Relaxed structures from a DFT study of a 5-layer stack of BN in Ab Ca Ac Cb Bc stacking; sites lettered from the bottom, anions in capitals

They can include metastable forms, forms that only their symmetry keeps from distorting, and reference structures, such as a clean host or a free molecule. Many lattices were held, and may come from another functional.

A free-standing sheet (5 B and 5 N atoms), relaxed in r2SCAN+rVV10:
10
Lattice="2.1632 -1.2489 0 2.1632 1.2489 0 0 0 27" pbc="T T F"
N 0 0 6.956
B 1.442 0 6.957
B 0 0 10.231
N 2.884 0 10.231
N 0 0 13.5
B 2.884 0 13.5
B 1.442 0 16.762
N 2.884 0 16.762
B 2.884 0 20.05
N 1.442 0 20.052

A free-standing sheet (5 B and 5 N atoms), relaxed in rev-vdW-DF2:
10
Lattice="2.1726 -1.2544 0 2.1726 1.2544 0 0 0 27" pbc="T T F"
N 0 0 6.961
B 1.448 0 6.961
B 0 0 10.23
N 2.897 0 10.23
N 0 0 13.501
B 2.897 0 13.501
B 1.448 0 16.76
N 2.897 0 16.76
N 1.448 0 20.049
B 2.897 0 20.048

A free-standing sheet (5 B and 5 N atoms), relaxed in optB86b-vdW:
10
Lattice="2.1739 -1.2551 0 2.1739 1.2551 0 0 0 27" pbc="T T F"
N 0 0 6.986
B 1.449 0 6.986
B 0 0 10.241
N 2.899 0 10.241
N 0 0 13.501
B 2.899 0 13.501
B 1.449 0 16.749
N 2.899 0 16.748
N 1.449 0 20.024
B 2.899 0 20.023

A free-standing sheet (5 B and 5 N atoms), relaxed in LDA:
10
Lattice="2.156 -1.2447 0 2.156 1.2447 0 0 0 27" pbc="T T F"
N 0 0 7.029
B 1.437 0 7.031
B 0 0 10.254
N 2.875 0 10.254
N 0 0 13.502
B 2.875 0 13.502
B 1.437 0 16.731
N 2.875 0 16.73
N 1.437 0 19.985
B 2.875 0 19.983
